Relaxed point defects in OsIrTeSSbSe (Pc)

Each is one defect in a periodic cell, named by the atoms that it adds and removes. Nearby atoms may have rearranged, and its site needn't be the most stable one. Unless it was free, the lattice is the bulk crystal's, which may come from another functional.

Te in place of one Ir atom (Ir7Os8S8Sb8Se8Te9, charge +2, atomic moments summing to 0.8 μB), loosely relaxed in r2SCAN+rVV10:
48
Lattice="-5.9835 -6.1177 6.1243 5.9835 -6.1177 -6.1243 6.2961 -6.1177 6.1247" pbc="T T T"
Se 6.737 -8.391 -3.816
Sb 5.244 -6.906 -2.321
Se 6.855 -9.916 -0.78
Te 2.283 -6.912 -0.763
Se 0.771 -3.749 -0.605
Os 3.013 -10.583 -0.106
Os 9.182 -10.593 -0.099
Os 3.033 -4.475 -0.056
Ir 6.047 -7.674 0.014
Sb 5.275 -11.488 0.488
S 3.788 -8.407 0.697
Sb 5.322 -5.309 0.756
Te 8.653 -11.473 2.24
Se 7.012 -8.231 2.223
Te 2.314 -11.428 2.27
Se 0.773 -8.407 2.278
Te 2.349 -5.301 2.297
Os 3.079 -13.866 2.958
Os 9.26 -13.875 2.97
Os 3.084 -7.736 2.979
Te 6.018 -10.685 3.058
Ir -0.029 -10.646 3.076
Ir -0.005 -4.528 3.084
Sb 5.361 -13.282 3.835
S -2.25 -9.891 3.784
S 3.579 -9.865 3.842
Sb -0.713 -6.929 3.763
Sb 5.398 -6.926 3.804
S -2.275 -3.801 3.756
S 3.853 -3.837 3.753
Te 2.417 -13.023 5.345
Te 2.44 -6.918 5.348
Se 6.995 -16.047 5.352
Se 0.808 -9.953 5.367
Te -3.713 -6.916 5.352
Os 3.149 -10.587 6.048
Ir 0.081 -7.718 6.127
Ir 6.212 -13.814 6.164
Ir 6.203 -7.67 6.163
Sb 5.503 -17.519 6.841
S 3.947 -14.531 6.823
S -2.208 -8.418 6.822
S 3.939 -8.411 6.83
Sb 5.467 -11.415 6.854
Te 2.517 -11.406 8.442
Se 0.955 -8.422 8.384
Os 3.288 -13.863 9.121
Ir 0.144 -10.657 9.221

Te in place of one Ir atom (Ir7Os8S8Sb8Se8Te9, charge +4, atomic moments summing to 0.9 μB), loosely relaxed in r2SCAN+rVV10:
48
Lattice="-5.9835 -6.1177 6.1243 5.9835 -6.1177 -6.1243 6.2961 -6.1177 6.1247" pbc="T T T"
Se 6.737 -8.389 -3.815
Sb 5.253 -6.904 -2.312
S 3.727 -3.782 -2.342
Se 6.863 -9.905 -0.79
Te 2.282 -6.922 -0.758
Se 0.766 -3.743 -0.6
Os 3.018 -10.58 -0.1
Os 9.171 -10.587 -0.097
Os 3.023 -4.471 -0.087
Ir 6.043 -7.692 0.031
Sb 5.283 -11.478 0.459
S 3.78 -8.407 0.699
Sb 5.316 -5.312 0.764
Te 8.707 -11.485 2.221
Se 6.994 -8.24 2.242
Te 2.327 -11.426 2.267
Se 0.768 -8.408 2.274
Te 2.34 -5.292 2.299
Os 3.079 -13.855 2.95
Os 9.259 -13.87 2.976
Os 3.089 -7.754 2.986
Te 6.076 -10.7 3.056
Ir -0.025 -10.646 3.082
Ir -0.015 -4.525 3.084
S -2.269 -3.798 3.749
S 3.851 -3.841 3.75
Sb 5.362 -13.305 3.846
Sb -0.72 -6.932 3.756
Sb 5.39 -6.901 3.816
S 3.548 -9.83 3.865
Se 7.003 -16.048 5.347
Te 2.414 -13.022 5.349
Se 0.799 -9.958 5.377
Te -3.713 -6.919 5.352
Te 2.434 -6.921 5.358
Os 3.165 -10.574 6.034
Ir 0.074 -7.717 6.134
Ir 6.215 -13.82 6.166
Ir 6.198 -7.678 6.151
Sb 5.518 -17.517 6.837
S 3.938 -14.527 6.813
S -2.216 -8.407 6.817
S 3.941 -8.41 6.828
Sb 5.468 -11.435 6.868
Te 2.515 -11.394 8.443
Se 0.955 -8.423 8.382
Os 3.266 -13.88 9.111
Ir 0.142 -10.651 9.22

Te in place of one Os atom (Ir8Os7S8Sb8Se8Te9, charge +2), loosely relaxed in r2SCAN+rVV10:
48
Lattice="-5.9835 -6.1177 6.1243 5.9835 -6.1177 -6.1243 6.2961 -6.1177 6.1247" pbc="T T T"
Se 6.743 -8.401 -3.82
Sb 5.238 -6.924 -2.337
S 3.706 -3.828 -2.349
Se 6.828 -9.944 -0.763
Te 2.246 -6.932 -0.787
Os 3.035 -10.624 -0.108
Os 9.18 -10.57 -0.072
Os 3.029 -4.486 -0.091
Ir 6.043 -7.711 -0.014
S 3.863 -8.515 0.432
Sb 5.33 -11.443 0.744
Sb 11.473 -11.425 0.741
Sb 5.335 -5.312 0.713
Se 0.531 -8.459 2.196
Te 2.346 -11.439 2.285
Te 8.519 -11.41 2.317
Se 6.884 -8.442 2.276
Te 2.291 -5.127 2.28
Os 3.104 -13.87 2.962
Os 9.248 -13.88 2.959
Te 3.158 -7.875 2.966
Ir -0.027 -10.672 3.084
Ir 6.164 -10.704 3.096
Ir -0.054 -4.521 3.091
S -2.3 -3.832 3.736
Sb 5.414 -13.08 3.757
Sb -0.758 -6.91 3.812
S 3.866 -3.793 3.771
S 4.002 -10.222 3.901
Sb 5.594 -6.878 3.874
Se 6.989 -16.071 5.338
Se 0.864 -9.944 5.339
Te 2.422 -13.061 5.351
Se 6.997 -9.962 5.366
Te -3.69 -6.954 5.381
Te 2.401 -6.844 5.548
Os 3.19 -10.637 6.049
Ir 6.166 -13.822 6.107
Ir 0.067 -7.702 6.155
Ir 6.215 -7.713 6.183
S 3.905 -14.519 6.808
S -2.188 -8.432 6.813
S 3.951 -8.439 6.841
Sb 5.48 -11.449 6.868
Te 2.507 -11.434 8.419
Se 0.94 -8.437 8.402
Os 3.237 -13.862 9.122
Ir 0.149 -10.653 9.198

Te in place of one Os atom (Ir8Os7S8Sb8Se8Te9, charge +4), loosely relaxed in r2SCAN+rVV10:
48
Lattice="-5.9835 -6.1177 6.1243 5.9835 -6.1177 -6.1243 6.2961 -6.1177 6.1247" pbc="T T T"
Se 6.741 -8.38 -3.833
S 3.717 -3.822 -2.353
Sb 5.233 -6.922 -2.337
Se 6.828 -9.932 -0.759
Te 2.263 -6.915 -0.791
Os 3.037 -10.615 -0.1
Os 9.175 -10.576 -0.095
Os 3.039 -4.471 -0.105
Ir 6.05 -7.701 0.003
S 3.87 -8.515 0.426
Sb 11.47 -11.42 0.74
Sb 5.334 -11.43 0.758
Se 0.525 -8.43 2.24
Te 2.348 -11.442 2.274
Te 8.513 -11.395 2.312
Se 6.925 -8.416 2.289
Te 2.284 -5.079 2.253
Te 3.153 -7.827 2.939
Os 3.104 -13.869 2.963
Os 9.247 -13.873 2.952
Ir -0.014 -10.657 3.092
Ir 6.145 -10.668 3.109
Ir -0.051 -4.496 3.095
S -2.297 -3.82 3.724
Sb 5.405 -13.079 3.769
S 3.863 -3.792 3.755
S 3.989 -10.228 3.892
Sb -0.738 -6.857 3.856
Sb 5.615 -6.861 3.859
Se 6.996 -16.066 5.343
Se 0.868 -9.932 5.345
Te 2.425 -13.054 5.355
Se 7.003 -9.949 5.365
Te -3.675 -6.955 5.378
Te 2.387 -6.85 5.55
Os 3.196 -10.607 6.031
Ir 6.194 -13.815 6.129
Ir 0.058 -7.704 6.169
Ir 6.201 -7.716 6.164
S 3.916 -14.527 6.796
Sb -0.642 -11.418 6.827
S -2.182 -8.421 6.819
S 3.945 -8.43 6.834
Sb 5.485 -11.431 6.863
Te 2.527 -11.429 8.409
Se 0.942 -8.417 8.417
Os 3.287 -13.886 9.09
Ir 0.154 -10.643 9.182

Te in place of one Os atom (Ir8Os7S8Sb8Se8Te9, charge +3, atomic moments summing to 0.8 μB), loosely relaxed in r2SCAN+rVV10:
48
Lattice="-5.9835 -6.1177 6.1243 5.9835 -6.1177 -6.1243 6.2961 -6.1177 6.1247" pbc="T T T"
Se 6.746 -8.384 -3.83
S 3.714 -3.82 -2.351
Sb 5.238 -6.918 -2.341
Se 6.831 -9.932 -0.763
Te 2.259 -6.916 -0.79
Os 3.038 -10.614 -0.106
Os 9.18 -10.569 -0.083
Os 3.036 -4.472 -0.097
Ir 6.049 -7.698 -0.009
S 3.87 -8.509 0.426
Sb 5.334 -11.431 0.749
Sb 11.475 -11.418 0.74
Se 0.525 -8.44 2.22
Te 2.354 -11.434 2.279
Te 8.52 -11.398 2.315
Se 6.901 -8.425 2.28
Te 2.29 -5.098 2.267
Te 3.158 -7.844 2.949
Os 3.108 -13.864 2.963
Os 9.248 -13.872 2.955
Ir -0.013 -10.659 3.089
Ir 6.159 -10.684 3.101
Ir -0.05 -4.501 3.091
S -2.297 -3.822 3.729
Sb 5.412 -13.073 3.764
Sb -0.749 -6.875 3.836
S 3.865 -3.787 3.762
S 3.997 -10.215 3.894
Sb 5.609 -6.866 3.863
Se 6.994 -16.064 5.34
Se 0.87 -9.932 5.343
Te 2.428 -13.051 5.352
Se 7.002 -9.951 5.363
Te -3.682 -6.947 5.379
Te 2.395 -6.841 5.548
Os 3.197 -10.618 6.04
Ir 6.187 -13.813 6.119
Ir 0.065 -7.697 6.163
Ir 6.206 -7.711 6.17
S 3.912 -14.516 6.804
Sb -0.643 -11.417 6.831
S -2.184 -8.42 6.814
S 3.948 -8.43 6.836
Sb 5.486 -11.434 6.864
Te 2.519 -11.426 8.411
Se 0.941 -8.424 8.41
Os 3.261 -13.867 9.108
Ir 0.152 -10.645 9.19

Se in place of one Ir atom (Ir7Os8S8Sb8Se9Te8, charge +1), loosely relaxed in r2SCAN+rVV10:
48
Lattice="-5.9835 -6.1177 6.1243 5.9835 -6.1177 -6.1243 6.2961 -6.1177 6.1247" pbc="T T T"
Se 6.734 -8.389 -3.815
Sb 5.242 -6.902 -2.315
Se 6.838 -9.917 -0.759
Te 2.284 -6.902 -0.762
Se 0.749 -3.753 -0.69
Os 3.017 -10.58 -0.088
Os 9.166 -10.589 -0.084
Ir 6.055 -7.659 0.022
Os 3.026 -4.469 -0.043
Sb 5.275 -11.495 0.539
S 3.795 -8.4 0.704
Sb 5.319 -5.304 0.752
Te 8.619 -11.463 2.249
Se 6.997 -8.32 2.243
Te 2.307 -11.42 2.289
Se 0.774 -8.401 2.273
Te 2.35 -5.301 2.305
Os 3.08 -13.868 2.97
Os 9.254 -13.861 2.966
Se 6.017 -10.833 2.978
Os 3.094 -7.746 2.982
Ir -0.047 -10.636 3.074
Ir -0.004 -4.522 3.095
Sb 5.359 -13.23 3.81
S -2.273 -9.87 3.793
S 3.636 -9.888 3.825
Sb 5.429 -6.958 3.784
Sb -0.711 -6.921 3.768
S -2.278 -3.797 3.761
S 3.849 -3.832 3.764
Te 2.448 -6.918 5.349
Se 6.992 -16.042 5.351
Te 2.418 -13.025 5.354
Se 0.816 -9.949 5.363
Te -3.713 -6.912 5.357
Os 3.16 -10.588 6.039
Ir 6.212 -13.793 6.149
Ir 0.086 -7.714 6.127
Ir 6.213 -7.667 6.174
Sb 5.493 -17.521 6.841
S 3.947 -14.516 6.83
Sb 5.495 -11.381 6.837
S -2.211 -8.42 6.827
S 3.943 -8.409 6.825
Te 2.518 -11.408 8.437
Se 0.948 -8.417 8.393
Os 3.294 -13.838 9.123
Ir 0.143 -10.656 9.215

Se in place of one Ir atom (Ir7Os8S8Sb8Se9Te8, charge +3), loosely relaxed in r2SCAN+rVV10:
48
Lattice="-5.9835 -6.1177 6.1243 5.9835 -6.1177 -6.1243 6.2961 -6.1177 6.1247" pbc="T T T"
Se 6.747 -8.398 -3.811
Sb 5.252 -6.913 -2.31
Se 6.86 -9.927 -0.78
Te 2.292 -6.921 -0.758
Se 0.769 -3.766 -0.652
Os 3.032 -10.594 -0.083
Os 9.179 -10.609 -0.092
Os 3.037 -4.471 -0.085
Ir 6.051 -7.705 0.036
Sb 5.297 -11.478 0.53
S 3.78 -8.416 0.712
Sb 5.329 -5.318 0.765
Te 8.665 -11.498 2.226
Se 7.005 -8.276 2.243
Te 2.334 -11.405 2.296
Se 0.764 -8.411 2.277
Te 2.354 -5.302 2.293
Os 9.259 -13.876 2.973
Os 3.09 -13.847 2.959
Se 6.121 -10.794 2.995
Os 3.085 -7.748 2.98
Ir -0.032 -10.653 3.083
Ir 0.001 -4.532 3.085
Sb 5.374 -13.244 3.827
S -2.248 -9.891 3.798
S 3.635 -9.877 3.835
Sb -0.715 -6.924 3.762
Sb 5.397 -6.936 3.803
S -2.262 -3.81 3.761
S 3.864 -3.843 3.756
Te 2.439 -6.937 5.347
Se 7.01 -16.056 5.356
Te 2.421 -13.024 5.361
Se 0.811 -9.953 5.375
Te -3.713 -6.929 5.366
Os 3.157 -10.586 6.046
Ir 0.074 -7.712 6.141
Ir 6.218 -13.81 6.154
Ir 6.203 -7.701 6.154
Sb 5.516 -17.538 6.845
S 3.943 -14.538 6.816
Sb 5.479 -11.411 6.843
S -2.214 -8.414 6.829
S 3.939 -8.421 6.825
Te 2.525 -11.401 8.445
Se 0.952 -8.429 8.389
Os 3.267 -13.902 9.128
Ir 0.148 -10.662 9.228

Se in place of one Ir atom (Ir7Os8S8Sb8Se9Te8, charge +2, atomic moments summing to 0.8 μB), loosely relaxed in r2SCAN+rVV10:
48
Lattice="-5.9835 -6.1177 6.1243 5.9835 -6.1177 -6.1243 6.2961 -6.1177 6.1247" pbc="T T T"
Se 6.745 -8.398 -3.815
Sb 5.253 -6.912 -2.315
S 3.727 -3.778 -2.325
Se 6.853 -9.926 -0.771
Te 2.293 -6.911 -0.758
Se 0.761 -3.765 -0.671
Os 3.028 -10.59 -0.082
Os 9.177 -10.603 -0.091
Os 3.035 -4.474 -0.057
Ir 6.053 -7.685 0.025
Sb 5.293 -11.489 0.537
S 3.789 -8.41 0.71
Sb 5.327 -5.314 0.761
Te 8.648 -11.487 2.234
Se 7.001 -8.297 2.239
Te 2.326 -11.415 2.295
Se 0.769 -8.41 2.277
Te 2.355 -5.307 2.301
Os 3.089 -13.859 2.969
Os 9.26 -13.873 2.975
Se 6.08 -10.815 2.985
Os 3.088 -7.751 2.983
Ir -0.034 -10.65 3.078
Ir 0.001 -4.531 3.089
Sb 5.373 -13.238 3.82
S 3.642 -9.888 3.831
Sb 5.412 -6.955 3.795
Sb -0.714 -6.927 3.767
S -2.266 -3.81 3.763
S 3.866 -3.843 3.757
Te 2.444 -6.933 5.349
Se 7.005 -16.05 5.357
Te 2.423 -13.027 5.361
Se 0.816 -9.956 5.369
Te -3.71 -6.923 5.362
Os 3.158 -10.589 6.046
Ir 0.082 -7.72 6.136
Ir 6.221 -13.802 6.154
Ir 6.21 -7.688 6.163
Sb 5.509 -17.534 6.843
S 3.951 -14.533 6.82
Sb 5.488 -11.397 6.839
S -2.21 -8.418 6.83
S 3.943 -8.417 6.828
Te 2.528 -11.412 8.442
Se 0.953 -8.429 8.393
Os 3.279 -13.883 9.125
Ir 0.154 -10.669 9.226

Se in place of one Ir atom (Ir7Os8S8Sb8Se9Te8, charge +4, atomic moments summing to 0.9 μB), loosely relaxed in r2SCAN+rVV10:
48
Lattice="-5.9835 -6.1177 6.1243 5.9835 -6.1177 -6.1243 6.2961 -6.1177 6.1247" pbc="T T T"
Se 6.749 -8.396 -3.811
Sb 5.26 -6.913 -2.306
S 3.717 -3.788 -2.32
Se 6.851 -9.92 -0.781
Te 2.291 -6.922 -0.758
Se 0.763 -3.762 -0.655
Os 3.027 -10.582 -0.081
Os 9.163 -10.592 -0.085
Os 3.032 -4.473 -0.083
Ir 6.052 -7.702 0.041
Sb 5.295 -11.481 0.527
S 3.787 -8.414 0.706
Sb 5.323 -5.323 0.771
Te 8.701 -11.505 2.215
Se 7.003 -8.285 2.24
Te 2.332 -11.415 2.286
Se 0.764 -8.41 2.274
Te 2.344 -5.294 2.303
Os 9.261 -13.87 2.974
Os 3.097 -13.846 2.952
Se 6.156 -10.814 2.976
Os 3.099 -7.77 2.986
Ir -0.036 -10.653 3.084
Ir -0.01 -4.526 3.089
Sb 5.38 -13.246 3.826
Sb -0.717 -6.928 3.764
Sb 5.412 -6.936 3.809
S -2.261 -3.809 3.757
S 3.863 -3.844 3.754
S 3.553 -9.838 3.87
Se 7.006 -16.05 5.351
Te 2.423 -13.032 5.353
Se 0.799 -9.964 5.381
Te -3.708 -6.927 5.365
Te 2.441 -6.931 5.355
Os 3.169 -10.579 6.027
Ir 0.08 -7.718 6.143
Ir 6.223 -13.806 6.156
Ir 6.205 -7.696 6.157
Sb 5.519 -17.531 6.84
S 3.945 -14.53 6.812
S -2.21 -8.413 6.82
S 3.947 -8.42 6.823
Sb 5.49 -11.415 6.853
Te 2.524 -11.408 8.448
Se 0.954 -8.434 8.39
Os 3.264 -13.912 9.123
Ir 0.149 -10.665 9.226

Se in place of one Os atom (Ir8Os7S8Sb8Se9Te8, charge +2), loosely relaxed in r2SCAN+rVV10:
48
Lattice="-5.9835 -6.1177 6.1243 5.9835 -6.1177 -6.1243 6.2961 -6.1177 6.1247" pbc="T T T"
Se 6.753 -8.397 -3.832
S 3.715 -3.823 -2.354
Sb 5.241 -6.919 -2.347
Se 6.832 -9.944 -0.774
Te 2.269 -6.949 -0.77
Os 3.052 -10.622 -0.114
Os 9.182 -10.583 -0.083
Os 3.034 -4.487 -0.088
Ir 6.041 -7.712 -0.021
S 3.856 -8.509 0.487
Sb 5.34 -11.444 0.733
Sb 5.341 -5.318 0.702
Se 0.642 -8.445 2.208
Te 2.364 -11.408 2.283
Te 8.522 -11.415 2.317
Se 6.88 -8.443 2.262
Te 2.311 -5.153 2.279
Os 3.115 -13.864 2.962
Os 9.25 -13.884 2.955
Ir -0.014 -10.662 3.081
Ir 6.157 -10.691 3.09
Se 3.233 -7.776 3.057
Ir -0.034 -4.527 3.083
S -2.286 -3.833 3.728
Sb 5.421 -13.073 3.766
Sb -0.738 -6.932 3.779
S 3.866 -3.793 3.752
S 3.993 -10.161 3.883
Sb 5.575 -6.893 3.859
Se 7.001 -16.072 5.332
Te 2.429 -13.056 5.347
Se 0.873 -9.947 5.333
Se 7.003 -9.961 5.359
Te -3.683 -6.949 5.377
Te 2.417 -6.85 5.523
Os 3.207 -10.622 6.034
Ir 6.18 -13.832 6.116
Ir 0.084 -7.704 6.135
Ir 6.212 -7.711 6.169
S 3.916 -14.52 6.811
S -2.177 -8.428 6.808
S 3.959 -8.431 6.836
Sb 5.503 -17.535 6.861
Sb 5.493 -11.451 6.86
Te 2.516 -11.437 8.41
Se 0.94 -8.438 8.398
Os 3.234 -13.868 9.118
Ir 0.146 -10.662 9.188

Se in place of one Os atom (Ir8Os7S8Sb8Se9Te8, charge +4), loosely relaxed in r2SCAN+rVV10:
48
Lattice="-5.9835 -6.1177 6.1243 5.9835 -6.1177 -6.1243 6.2961 -6.1177 6.1247" pbc="T T T"
Se 6.751 -8.378 -3.84
Sb 5.231 -6.927 -2.344
S 3.725 -3.826 -2.349
Se 6.829 -9.934 -0.765
Te 2.285 -6.938 -0.769
Os 3.036 -10.605 -0.105
Os 9.175 -10.581 -0.092
Os 3.036 -4.478 -0.095
Ir 6.053 -7.702 0.003
S 3.859 -8.503 0.49
Sb 5.333 -11.426 0.749
Sb 11.478 -11.42 0.735
Sb 5.336 -5.31 0.698
Se 0.526 -8.427 2.234
Te 2.365 -11.41 2.284
Te 8.516 -11.409 2.311
Se 6.899 -8.414 2.279
Te 2.291 -5.123 2.266
Os 3.105 -13.862 2.953
Os 9.245 -13.889 2.955
Se 3.186 -7.778 3.022
Ir 6.15 -10.661 3.107
Ir -0.011 -10.648 3.089
Ir -0.055 -4.495 3.085
S -2.304 -3.824 3.734
S 3.853 -3.796 3.749
Sb 5.402 -13.074 3.762
S 3.988 -10.169 3.889
Sb -0.724 -6.855 3.852
Sb 5.569 -6.877 3.862
Se 6.992 -16.065 5.333
Te 2.427 -13.044 5.341
Se 0.866 -9.937 5.343
Se 7.011 -9.954 5.366
Te -3.678 -6.945 5.373
Te 2.409 -6.858 5.526
Os 3.195 -10.605 6.024
Ir 6.194 -13.816 6.124
Ir 0.064 -7.704 6.158
Ir 6.2 -7.721 6.159
S 3.911 -14.532 6.779
S -2.182 -8.425 6.817
S 3.947 -8.429 6.834
Sb 5.482 -11.431 6.856
Te 2.519 -11.434 8.406
Se 0.941 -8.43 8.418
Os 3.285 -13.896 9.078
Ir 0.132 -10.658 9.18

Se in place of one Os atom (Ir8Os7S8Sb8Se9Te8, charge +3, atomic moments summing to 0.8 μB), loosely relaxed in r2SCAN+rVV10:
48
Lattice="-5.9835 -6.1177 6.1243 5.9835 -6.1177 -6.1243 6.2961 -6.1177 6.1247" pbc="T T T"
Se 6.748 -8.382 -3.836
S 3.717 -3.822 -2.352
Sb 5.233 -6.92 -2.344
Se 6.827 -9.935 -0.769
Te 2.279 -6.938 -0.771
Os 3.039 -10.607 -0.107
Os 9.176 -10.578 -0.089
Os 3.033 -4.477 -0.09
Ir 6.047 -7.701 -0.007
S 3.857 -8.5 0.489
Sb 5.334 -11.431 0.743
Sb 11.477 -11.416 0.739
Sb 5.334 -5.308 0.701
Se 0.574 -8.432 2.223
Te 2.368 -11.405 2.286
Te 8.518 -11.408 2.313
Se 6.884 -8.427 2.274
Te 2.298 -5.135 2.274
Os 3.105 -13.86 2.959
Os 9.244 -13.882 2.955
Se 3.201 -7.774 3.041
Ir -0.007 -10.65 3.089
Ir 6.155 -10.678 3.102
Ir -0.048 -4.507 3.084
S -2.3 -3.825 3.732
S 3.855 -3.791 3.75
Sb 5.405 -13.07 3.765
Sb -0.737 -6.886 3.819
S 3.988 -10.156 3.885
Sb 5.573 -6.881 3.858
Se 6.992 -16.067 5.335
Te 2.427 -13.048 5.345
Se 0.869 -9.938 5.342
Se 7.005 -9.954 5.365
Te -3.686 -6.941 5.372
Te 2.408 -6.849 5.528
Os 3.198 -10.615 6.031
Ir 6.192 -13.818 6.122
Ir 0.07 -7.7 6.147
Ir 6.198 -7.713 6.163
S 3.913 -14.522 6.796
S -2.187 -8.42 6.811
S 3.947 -8.431 6.835
Sb 5.485 -11.436 6.858
Te 2.511 -11.43 8.407
Se 0.935 -8.43 8.409
Os 3.258 -13.873 9.097
Ir 0.132 -10.656 9.185

S in place of one Ir atom (Ir7Os8S9Sb8Se8Te8, charge +1), loosely relaxed in r2SCAN+rVV10:
48
Lattice="-5.9835 -6.1177 6.1243 5.9835 -6.1177 -6.1243 6.2961 -6.1177 6.1247" pbc="T T T"
Se 6.737 -8.38 -3.817
Sb 5.241 -6.901 -2.309
Se 6.833 -9.912 -0.759
Te 2.289 -6.896 -0.757
Se 0.741 -3.757 -0.735
Os 3.02 -10.573 -0.07
Os 9.156 -10.589 -0.084
Ir 6.056 -7.658 0.032
Os 3.026 -4.465 -0.04
Sb 5.28 -11.492 0.558
S 3.797 -8.395 0.717
Sb 5.32 -5.301 0.757
Te 8.614 -11.465 2.246
Te 2.312 -11.4 2.307
Se 0.767 -8.397 2.272
Se 6.989 -8.372 2.261
Te 2.344 -5.294 2.308
S 6.037 -10.964 2.91
Os 3.085 -13.853 2.971
Os 9.247 -13.854 2.971
Os 3.091 -7.743 2.981
Ir -0.056 -10.636 3.073
Ir -0.01 -4.51 3.092
Sb 5.368 -13.21 3.797
S -2.275 -9.862 3.801
S 3.662 -9.892 3.822
Sb 5.435 -6.973 3.775
Sb -0.715 -6.912 3.768
S -2.279 -3.796 3.767
S 3.855 -3.826 3.762
Te 2.448 -6.922 5.349
Se 6.994 -16.038 5.355
Te 2.423 -13.022 5.362
Se 0.81 -9.943 5.361
Te -3.716 -6.907 5.365
Os 3.15 -10.579 6.039
Ir 6.217 -13.778 6.143
Ir 0.086 -7.706 6.134
Ir 6.213 -7.67 6.168
Sb 5.491 -17.524 6.841
S 3.945 -14.511 6.833
Sb 5.496 -11.364 6.823
S -2.214 -8.416 6.827
S 3.944 -8.406 6.826
Te 2.52 -11.412 8.437
Se 0.948 -8.424 8.396
Os 3.286 -13.838 9.127
Ir 0.148 -10.663 9.22

S in place of one Ir atom (Ir7Os8S9Sb8Se8Te8, charge +3), loosely relaxed in r2SCAN+rVV10:
48
Lattice="-5.9835 -6.1177 6.1243 5.9835 -6.1177 -6.1243 6.2961 -6.1177 6.1247" pbc="T T T"
Se 6.75 -8.395 -3.814
Sb 5.255 -6.914 -2.309
S 3.714 -3.765 -2.311
Se 6.847 -9.917 -0.772
Te 2.293 -6.911 -0.756
Se 0.752 -3.771 -0.697
Os 3.036 -10.584 -0.07
Os 9.165 -10.601 -0.093
Os 3.034 -4.458 -0.083
Ir 6.057 -7.687 0.04
Sb 5.305 -11.483 0.558
S 3.785 -8.407 0.718
Sb 5.321 -5.319 0.78
Te 8.678 -11.504 2.211
Se 6.999 -8.315 2.242
Te 2.334 -11.397 2.303
Se 0.754 -8.405 2.272
Te 2.353 -5.299 2.3
S 6.193 -10.935 2.901
Os 9.253 -13.864 2.974
Os 3.096 -13.839 2.964
Os 3.084 -7.759 2.988
Ir -0.048 -10.65 3.083
Ir 0.002 -4.526 3.093
Sb 5.387 -13.202 3.802
S 3.597 -9.866 3.849
Sb 5.41 -6.955 3.794
Sb -0.719 -6.918 3.77
S -2.26 -3.807 3.762
S 3.867 -3.833 3.757
Se 7.01 -16.046 5.359
Te 2.429 -13.026 5.361
Se 0.8 -9.964 5.385
Te -3.714 -6.925 5.373
Te 2.435 -6.933 5.353
Os 3.159 -10.583 6.049
Ir 6.219 -13.791 6.145
Ir 0.075 -7.718 6.141
Ir 6.204 -7.701 6.158
Sb 5.514 -17.536 6.84
S 3.945 -14.531 6.816
Sb 5.49 -11.395 6.845
S -2.216 -8.41 6.828
S 3.941 -8.419 6.826
Te 2.524 -11.408 8.449
Se 0.948 -8.436 8.393
Os 3.269 -13.913 9.133
Ir 0.148 -10.667 9.236

S in place of one Ir atom (Ir7Os8S9Sb8Se8Te8, charge +2, atomic moments summing to 0.8 μB), loosely relaxed in r2SCAN+rVV10:
48
Lattice="-5.9835 -6.1177 6.1243 5.9835 -6.1177 -6.1243 6.2961 -6.1177 6.1247" pbc="T T T"
Se 6.747 -8.394 -3.814
Sb 5.253 -6.91 -2.312
S 3.716 -3.768 -2.31
Se 6.845 -9.923 -0.769
Te 2.295 -6.902 -0.755
Se 0.75 -3.767 -0.716
Os 3.029 -10.585 -0.065
Os 9.164 -10.598 -0.084
Os 3.032 -4.464 -0.055
Ir 6.052 -7.684 0.03
Sb 5.296 -11.489 0.559
S 3.787 -8.406 0.718
Sb 5.325 -5.316 0.766
Te 8.655 -11.494 2.229
Se 6.992 -8.339 2.245
Te 2.329 -11.401 2.312
Se 0.761 -8.403 2.274
Te 2.351 -5.304 2.306
S 6.137 -10.951 2.903
Os 3.094 -13.852 2.975
Os 9.255 -13.866 2.976
Os 3.086 -7.754 2.984
Ir -0.046 -10.645 3.08
Ir -0.002 -4.525 3.091
Sb 5.383 -13.208 3.802
S 3.649 -9.889 3.832
Sb 5.42 -6.97 3.789
Sb -0.719 -6.92 3.768
S -2.266 -3.808 3.768
S 3.869 -3.84 3.761
Te 2.445 -6.931 5.346
Se 7.006 -16.043 5.358
Te 2.423 -13.023 5.365
Se 0.81 -9.953 5.374
Te -3.711 -6.922 5.369
Os 3.153 -10.585 6.049
Ir 6.224 -13.784 6.146
Ir 0.082 -7.713 6.139
Ir 6.211 -7.688 6.166
Sb 5.508 -17.532 6.841
S 3.949 -14.522 6.82
Sb 5.496 -11.378 6.828
S -2.21 -8.412 6.832
S 3.943 -8.415 6.825
Te 2.527 -11.416 8.445
Se 0.951 -8.435 8.396
Os 3.274 -13.89 9.129
Ir 0.154 -10.672 9.229

S in place of one Ir atom (Ir7Os8S9Sb8Se8Te8, charge +4, atomic moments summing to 0.9 μB), loosely relaxed in r2SCAN+rVV10:
48
Lattice="-5.9835 -6.1177 6.1243 5.9835 -6.1177 -6.1243 6.2961 -6.1177 6.1247" pbc="T T T"
Se 6.749 -8.393 -3.811
Sb 5.256 -6.911 -2.305
S 3.711 -3.779 -2.314
Se 6.848 -9.921 -0.774
Te 2.291 -6.915 -0.75
Se 0.753 -3.771 -0.693
Os 3.038 -10.581 -0.07
Os 9.159 -10.593 -0.081
Os 3.036 -4.464 -0.087
Ir 6.054 -7.702 0.043
Sb 5.307 -11.486 0.554
S 3.786 -8.412 0.712
Sb 5.322 -5.327 0.783
Te 8.699 -11.507 2.212
Se 6.999 -8.304 2.242
Te 2.329 -11.41 2.292
Se 0.753 -8.402 2.265
Te 2.346 -5.284 2.307
S 6.193 -10.931 2.888
Os 9.248 -13.865 2.979
Os 3.1 -13.84 2.957
Os 3.095 -7.773 2.991
Ir -0.047 -10.649 3.083
Ir -0.007 -4.522 3.096
Sb 5.389 -13.206 3.801
Sb -0.718 -6.921 3.768
Sb 5.417 -6.948 3.808
S -2.256 -3.807 3.764
S 3.871 -3.836 3.758
S 3.53 -9.829 3.879
Se 7.013 -16.045 5.356
Te 2.426 -13.032 5.357
Se 0.789 -9.968 5.387
Te -3.711 -6.929 5.374
Te 2.44 -6.93 5.36
Os 3.173 -10.575 6.024
Ir 6.221 -13.791 6.14
Ir 0.079 -7.719 6.139
Ir 6.205 -7.701 6.162
Sb 5.519 -17.533 6.838
S 3.944 -14.527 6.811
S -2.209 -8.411 6.822
S 3.947 -8.417 6.828
Sb 5.501 -11.401 6.854
Se 0.946 -8.438 8.39
Te 2.526 -11.402 8.452
Os 3.263 -13.913 9.123
Ir 0.151 -10.667 9.235
